Relaxed surfaces of PtCdO4H2 (C2/c)

Miller indices refer to the conventional cell with roughly a = 9.9 Å, b = 6.8 Å, c = 5.5 Å, beta = 111.2°. A slab's termination, or an adsorbate's site, needn't be the most stable one. Unless it was free, the lattice is the bulk crystal's, which may come from another functional.

A (100) slab (6 Cd, 12 H, 24 O and 6 Pt atoms), relaxed in r2SCAN+rVV10:
48
Lattice="5.593 0 0 0 6.6775 0 0 0 27.513" pbc="T T F"
H 0.499 1.902 7.207
H 3.296 4.776 7.207
O 0.553 2.215 8.118
O 3.35 4.463 8.118
O 3.139 0.707 8.253
O 0.342 5.971 8.253
Pt 1.363 0.714 9.243
Cd 4.139 2.499 9.201
Cd 1.342 4.178 9.201
Pt 4.159 5.964 9.243
O 5.161 0.722 10.225
O 2.148 2.328 10.232
O 4.945 4.35 10.232
O 2.365 5.955 10.225
H 2.031 2.381 11.237
H 4.827 4.297 11.237
H 5.044 1.026 11.726
H 2.248 5.652 11.726
O 4.909 1.077 12.728
O 2.112 5.601 12.728
O 1.917 2.616 12.77
O 4.714 4.062 12.77
Cd 2.931 0.807 13.757
Pt 0.135 2.617 13.757
Pt 2.931 4.061 13.757
Cd 0.135 5.87 13.757
O 3.945 2.616 14.743
O 1.149 4.062 14.743
O 0.954 1.077 14.785
O 3.75 5.601 14.785
H 0.818 1.026 15.787
H 3.615 5.652 15.787
H 3.832 2.381 16.276
H 1.035 4.297 16.276
O 0.701 0.722 17.288
O 3.714 2.328 17.281
O 0.918 4.35 17.281
O 3.498 5.955 17.288
Pt 4.5 0.714 18.27
Cd 1.724 2.499 18.312
Cd 4.52 4.178 18.312
Pt 1.703 5.964 18.27
O 2.724 0.707 19.26
O 5.52 5.971 19.26
O 5.31 2.215 19.396
O 2.513 4.463 19.396
H 5.363 1.902 20.306
H 2.567 4.776 20.306
